Relaxed surfaces of ZnNi9O10 (P-1)

Miller indices refer to the conventional cell with roughly a = 5.2 Å, b = 6.0 Å, c = 6.7 Å, alpha = 102.9°, beta = 97.5°, gamma = 106.8°. A slab's termination, or an adsorbate's site, needn't be the most stable one. Unless it was free, the lattice is the bulk crystal's, which may come from another functional.

A (10-3) slab (45 Ni, 50 O and 5 Zn atoms, net moment 10 μB), relaxed in r2SCAN+U:
100
Lattice="5.9244 0 0 -0.0018 14.8287 0 0 0 22.3957" pbc="T T F"
O 1.485 1.481 7.006
O 4.441 1.487 7.013
Ni 0.005 2.967 7.043
Ni 2.961 2.967 7.039
O 1.482 4.451 7.026
O 4.445 4.451 6.999
Ni 0.006 5.935 7.043
Ni 2.962 5.938 7.044
O 1.482 7.418 7.014
O 4.447 7.414 7.024
Ni 0.004 8.898 7.047
Ni 2.966 8.898 7.037
O 1.481 10.38 7.022
O 4.448 10.379 7.021
Ni 0.004 11.859 7.044
Ni 2.966 11.856 7.044
O 1.486 13.34 7.016
O 4.441 13.341 7.014
Zn 0 14.827 7.021
Ni 2.964 14.826 7.044
Ni 1.476 1.471 9.097
Ni 4.44 1.477 9.096
O 0.008 2.949 9.102
O 2.944 2.95 9.101
Ni 1.477 4.448 9.097
Zn 4.438 4.448 9.084
O 0.006 5.945 9.103
O 2.944 5.947 9.104
Ni 1.474 7.422 9.093
Ni 4.439 7.417 9.095
O 2.955 8.901 9.086
O 5.917 8.901 9.107
Ni 1.474 10.384 9.095
Ni 4.438 10.383 9.094
O 2.956 11.863 9.104
O 5.916 11.865 9.101
Ni 1.474 13.346 9.096
Ni 4.439 13.346 9.097
O 2.958 14.824 9.102
O 5.917 14.825 9.139
Ni 2.956 0.002 11.198
Ni 5.915 0.004 11.205
O 1.48 1.48 11.204
O 4.429 1.485 11.192
Ni 2.953 2.963 11.198
Ni 5.919 2.962 11.191
O 1.478 4.449 11.194
O 4.432 4.449 11.203
Ni 2.953 5.93 11.199
Ni 5.919 5.925 11.199
O 1.463 7.406 11.202
O 4.445 7.403 11.199
Zn 2.954 8.897 11.198
Ni 5.916 8.897 11.198
O 1.462 10.392 11.197
O 4.444 10.388 11.193
Ni 2.955 11.864 11.197
Ni 5.913 11.869 11.197
O 1.475 13.345 11.193
O 4.429 13.345 11.202
O 2.965 0.016 13.295
O 5.901 0.016 13.293
Ni 1.469 1.489 13.3
Ni 4.433 1.495 13.299
O 2.949 2.97 13.294
O 5.915 2.969 13.256
Ni 1.468 4.448 13.299
Ni 4.434 4.448 13.299
O 2.951 5.931 13.291
O 5.915 5.93 13.295
Ni 1.469 7.412 13.302
Ni 4.434 7.41 13.301
O 2.952 8.893 13.31
O 5.915 8.893 13.289
Ni 1.468 10.377 13.3
Ni 4.434 10.372 13.303
O 2.963 11.847 13.292
O 5.901 11.85 13.292
Zn 1.47 13.346 13.312
Ni 4.43 13.346 13.299
Ni 5.903 8.897 15.349
Ni 5.904 -0.001 15.353
O 1.468 1.478 15.383
O 4.424 1.484 15.389
Ni 2.943 2.968 15.351
Zn 5.907 2.968 15.374
O 1.466 4.453 15.382
O 4.421 4.455 15.38
Ni 2.941 5.938 15.351
Ni 5.904 5.936 15.351
O 1.459 7.415 15.375
O 4.426 7.415 15.373
Ni 2.941 8.897 15.358
O 1.461 10.38 15.372
O 4.426 10.377 15.382
Ni 2.945 11.856 15.352
Ni 5.902 11.859 15.352
O 1.462 13.343 15.397
O 4.425 13.343 15.37
Ni 2.946 14.827 15.357
